Relaxed structures from a DFT study of CH3CO adsorbed on Pt(111)

They can include metastable forms and reference structures, such as a clean host or a free molecule. Learned potentials proposed many of the starting structures, and made any amorphous part.

A slab (C2H3OPt76), relaxed in rev-vdW-DF2 with the first 38 atoms held:
82
Lattice="12.1874 0 0 -6.0937 10.5546 0 0 0 25" pbc="T T F"
Pt 0 0 6
Pt 4.811 0.555 6
Pt 9.622 1.111 6
Pt 2.245 1.667 6
Pt 7.056 2.222 6
Pt -0.321 2.777 6
Pt 4.49 3.333 6
Pt 9.301 3.889 6
Pt 1.924 4.444 6
Pt 6.735 5 6
Pt -0.641 5.555 6
Pt 4.169 6.111 6
Pt -3.207 6.666 6
Pt 1.604 7.222 6
Pt 6.414 7.777 6
Pt -0.962 8.333 6
Pt 3.849 8.888 6
Pt -3.528 9.444 6
Pt 1.283 9.999 6
Pt 3.207 0.37 8.283
Pt 8.018 0.926 8.283
Pt 0.641 1.481 8.283
Pt 5.452 2.037 8.283
Pt 10.263 2.592 8.283
Pt 2.886 3.148 8.283
Pt 7.697 3.703 8.283
Pt 0.321 4.259 8.283
Pt 5.132 4.814 8.283
Pt -2.245 5.37 8.283
Pt 2.566 5.925 8.283
Pt 7.377 6.481 8.283
Pt 0 7.036 8.283
Pt 4.811 7.592 8.283
Pt -2.566 8.147 8.283
Pt 2.245 8.703 8.283
Pt -5.132 9.258 8.283
Pt -0.321 9.814 8.283
Pt 4.49 10.369 8.283
Pt 6.422 0.737 10.536
Pt 11.234 1.296 10.524
Pt 3.863 1.86 10.543
Pt 8.67 2.404 10.538
Pt 1.295 2.968 10.535
Pt 6.105 3.526 10.538
Pt -1.272 4.076 10.539
Pt 3.551 4.642 10.542
Pt 8.347 5.179 10.533
Pt 0.978 5.745 10.54
Pt -1.588 6.856 10.532
Pt 3.226 7.408 10.545
Pt 0.653 8.522 10.535
Pt 2.904 10.18 10.538
Pt 1.619 0.184 10.555
Pt 5.802 6.324 10.589
Pt -4.166 7.96 10.552
Pt 5.477 9.059 10.572
Pt -1.942 9.63 10.589
Pt -0.011 0.062 12.803
Pt 4.859 0.588 12.841
Pt 9.639 1.131 12.835
Pt 2.275 1.698 12.826
Pt 7.088 2.231 12.833
Pt -0.291 2.8 12.833
Pt 4.521 3.354 12.839
Pt 9.331 3.891 12.834
Pt 1.956 4.465 12.833
Pt 6.766 4.997 12.837
Pt -0.596 5.558 12.834
Pt 4.198 6.123 12.848
Pt -3.137 6.635 12.796
Pt 1.645 7.237 12.836
Pt -0.898 8.329 12.839
Pt 3.861 8.91 12.839
Pt 1.309 10.017 12.837
Pt -3.454 9.455 12.888
Pt 6.459 7.801 13
C 7.03 8.264 14.821
O -4.166 8.998 14.967
H 5.238 8.079 15.946
H 6.263 6.64 15.96
C 6.282 7.739 16.008
H 6.75 8.085 16.939

A slab (C2H3OPt76), relaxed in rev-vdW-DF2 with the first 38 atoms held:
82
Lattice="12.1874 0 0 -6.0937 10.5546 0 0 0 25" pbc="T T F"
Pt 0 0 6
Pt 4.811 0.555 6
Pt 9.622 1.111 6
Pt 2.245 1.667 6
Pt 7.056 2.222 6
Pt -0.321 2.777 6
Pt 4.49 3.333 6
Pt 9.301 3.889 6
Pt 1.924 4.444 6
Pt 6.735 5 6
Pt -0.641 5.555 6
Pt 4.169 6.111 6
Pt -3.207 6.666 6
Pt 1.604 7.222 6
Pt 6.414 7.777 6
Pt -0.962 8.333 6
Pt 3.849 8.888 6
Pt -3.528 9.444 6
Pt 1.283 9.999 6
Pt 3.207 0.37 8.283
Pt 8.018 0.926 8.283
Pt 0.641 1.481 8.283
Pt 5.452 2.037 8.283
Pt 10.263 2.592 8.283
Pt 2.886 3.148 8.283
Pt 7.697 3.703 8.283
Pt 0.321 4.259 8.283
Pt 5.132 4.814 8.283
Pt -2.245 5.37 8.283
Pt 2.566 5.925 8.283
Pt 7.377 6.481 8.283
Pt 0 7.036 8.283
Pt 4.811 7.592 8.283
Pt -2.566 8.147 8.283
Pt 2.245 8.703 8.283
Pt -5.132 9.258 8.283
Pt -0.321 9.814 8.283
Pt 4.49 10.369 8.283
Pt 1.617 0.188 10.538
Pt 6.42 0.739 10.543
Pt 11.232 1.294 10.541
Pt 8.658 2.406 10.543
Pt 1.293 2.959 10.542
Pt -1.275 4.069 10.54
Pt 8.341 5.179 10.536
Pt 0.976 5.731 10.537
Pt 5.777 6.294 10.54
Pt -1.596 6.846 10.538
Pt 3.215 7.396 10.538
Pt -4.163 7.961 10.541
Pt 0.648 8.511 10.54
Pt 5.459 9.072 10.541
Pt -1.918 9.63 10.535
Pt 2.892 10.18 10.541
Pt 3.865 1.871 10.577
Pt 6.081 3.514 10.57
Pt 3.549 4.61 10.579
Pt 0.014 0.005 12.833
Pt 4.822 0.541 12.825
Pt 9.644 1.113 12.834
Pt 2.253 1.665 12.835
Pt 7.082 2.226 12.837
Pt -0.304 2.785 12.836
Pt 9.321 3.896 12.832
Pt 1.933 4.454 12.831
Pt 6.765 5.024 12.821
Pt -0.628 5.564 12.832
Pt 4.184 6.127 12.836
Pt -3.186 6.675 12.833
Pt 1.621 7.225 12.834
Pt 6.43 7.786 12.835
Pt -0.946 8.333 12.833
Pt 3.864 8.896 12.834
Pt -3.515 9.449 12.834
Pt 1.299 10.001 12.831
Pt 4.512 3.333 13.055
C 4.792 3.225 15.041
O 5.83 2.789 15.471
H 2.759 3.104 15.698
H 3.416 4.748 15.657
C 3.655 3.705 15.913
H 3.942 3.615 16.969

A slab (C2H3OPt76), relaxed in rev-vdW-DF2 with the first 38 atoms held:
82
Lattice="12.1874 0 0 -6.0937 10.5546 0 0 0 25" pbc="T T F"
Pt 0 0 6
Pt 4.811 0.555 6
Pt 9.622 1.111 6
Pt 2.245 1.667 6
Pt 7.056 2.222 6
Pt -0.321 2.777 6
Pt 4.49 3.333 6
Pt 9.301 3.889 6
Pt 1.924 4.444 6
Pt 6.735 5 6
Pt -0.641 5.555 6
Pt 4.169 6.111 6
Pt -3.207 6.666 6
Pt 1.604 7.222 6
Pt 6.414 7.777 6
Pt -0.962 8.333 6
Pt 3.849 8.888 6
Pt -3.528 9.444 6
Pt 1.283 9.999 6
Pt 3.207 0.37 8.283
Pt 8.018 0.926 8.283
Pt 0.641 1.481 8.283
Pt 5.452 2.037 8.283
Pt 10.263 2.592 8.283
Pt 2.886 3.148 8.283
Pt 7.697 3.703 8.283
Pt 0.321 4.259 8.283
Pt 5.132 4.814 8.283
Pt -2.245 5.37 8.283
Pt 2.566 5.925 8.283
Pt 7.377 6.481 8.283
Pt 0 7.036 8.283
Pt 4.811 7.592 8.283
Pt -2.566 8.147 8.283
Pt 2.245 8.703 8.283
Pt -5.132 9.258 8.283
Pt -0.321 9.814 8.283
Pt 4.49 10.369 8.283
Pt 6.411 0.729 10.536
Pt 11.224 1.287 10.538
Pt 8.643 2.399 10.539
Pt -1.286 4.061 10.536
Pt 8.33 5.168 10.534
Pt 5.775 6.284 10.536
Pt -1.593 6.828 10.538
Pt 3.205 7.396 10.533
Pt -4.166 7.954 10.53
Pt 0.645 8.494 10.538
Pt 5.459 9.066 10.534
Pt -1.921 9.612 10.538
Pt 2.883 10.176 10.536
Pt 1.623 0.211 10.597
Pt 3.852 1.854 10.566
Pt 1.29 2.963 10.566
Pt 6.061 3.506 10.572
Pt 3.525 4.612 10.563
Pt 0.982 5.704 10.571
Pt 4.824 0.519 12.815
Pt 9.6 1.101 12.83
Pt 7.032 2.213 12.837
Pt -0.347 2.761 12.816
Pt 9.295 3.876 12.828
Pt 6.749 4.988 12.844
Pt -0.618 5.524 12.837
Pt 4.195 6.156 12.81
Pt -3.198 6.634 12.827
Pt 1.606 7.22 12.844
Pt 6.424 7.761 12.834
Pt -0.951 8.295 12.835
Pt 3.836 8.888 12.83
Pt -3.513 9.363 12.837
Pt 1.279 9.986 12.832
Pt 6.048 10.511 12.838
Pt 2.193 1.522 12.881
Pt 4.489 3.367 12.961
Pt 1.957 4.46 12.962
C 3.046 3.505 14.518
O 2.548 2.346 14.786
H 3.829 5.32 15.413
C 3.411 4.352 15.717
H 4.149 3.804 16.324
H 2.506 4.514 16.324

A slab (C2H3OPt76), relaxed in rev-vdW-DF2 with the first 38 atoms held:
82
Lattice="12.1874 0 0 -6.0937 10.5546 0 0 0 25" pbc="T T F"
Pt 0 0 6
Pt 4.811 0.555 6
Pt 9.622 1.111 6
Pt 2.245 1.667 6
Pt 7.056 2.222 6
Pt -0.321 2.777 6
Pt 4.49 3.333 6
Pt 9.301 3.889 6
Pt 1.924 4.444 6
Pt 6.735 5 6
Pt -0.641 5.555 6
Pt 4.169 6.111 6
Pt -3.207 6.666 6
Pt 1.604 7.222 6
Pt 6.414 7.777 6
Pt -0.962 8.333 6
Pt 3.849 8.888 6
Pt -3.528 9.444 6
Pt 1.283 9.999 6
Pt 3.207 0.37 8.283
Pt 8.018 0.926 8.283
Pt 0.641 1.481 8.283
Pt 5.452 2.037 8.283
Pt 10.263 2.592 8.283
Pt 2.886 3.148 8.283
Pt 7.697 3.703 8.283
Pt 0.321 4.259 8.283
Pt 5.132 4.814 8.283
Pt -2.245 5.37 8.283
Pt 2.566 5.925 8.283
Pt 7.377 6.481 8.283
Pt 0 7.036 8.283
Pt 4.811 7.592 8.283
Pt -2.566 8.147 8.283
Pt 2.245 8.703 8.283
Pt -5.132 9.258 8.283
Pt -0.321 9.814 8.283
Pt 4.49 10.369 8.283
Pt 1.616 0.191 10.54
Pt 6.413 0.753 10.533
Pt 11.231 1.298 10.528
Pt 3.848 1.862 10.542
Pt 8.662 2.42 10.542
Pt 6.082 3.531 10.542
Pt 8.344 5.19 10.542
Pt 5.775 6.302 10.53
Pt -4.147 7.96 10.54
Pt 5.466 9.075 10.534
Pt -1.912 9.629 10.532
Pt 2.892 10.198 10.542
Pt 1.291 2.974 10.556
Pt -1.277 4.085 10.556
Pt 3.503 4.639 10.571
Pt 0.961 5.731 10.557
Pt -1.576 6.835 10.572
Pt 3.199 7.418 10.563
Pt 0.661 8.516 10.563
Pt 0.025 0.014 12.83
Pt 4.815 0.595 12.834
Pt 9.631 1.14 12.837
Pt 2.255 1.684 12.845
Pt 7.062 2.259 12.832
Pt -0.326 2.757 12.807
Pt 4.485 3.364 12.84
Pt 9.308 3.914 12.845
Pt 6.756 5.024 12.832
Pt 4.217 6.131 12.822
Pt -3.178 6.683 12.841
Pt 6.443 7.8 12.831
Pt -0.971 8.379 12.825
Pt 3.893 8.935 12.827
Pt -3.514 9.465 12.835
Pt 1.285 10.071 12.829
Pt 1.642 7.316 12.856
Pt 1.917 4.465 12.972
Pt -0.613 5.559 12.972
C 0.823 5.398 14.549
O 1.32 6.553 14.818
H 0.032 3.577 15.418
C 0.451 4.54 15.736
H 1.354 4.369 16.344
H -0.287 5.083 16.346
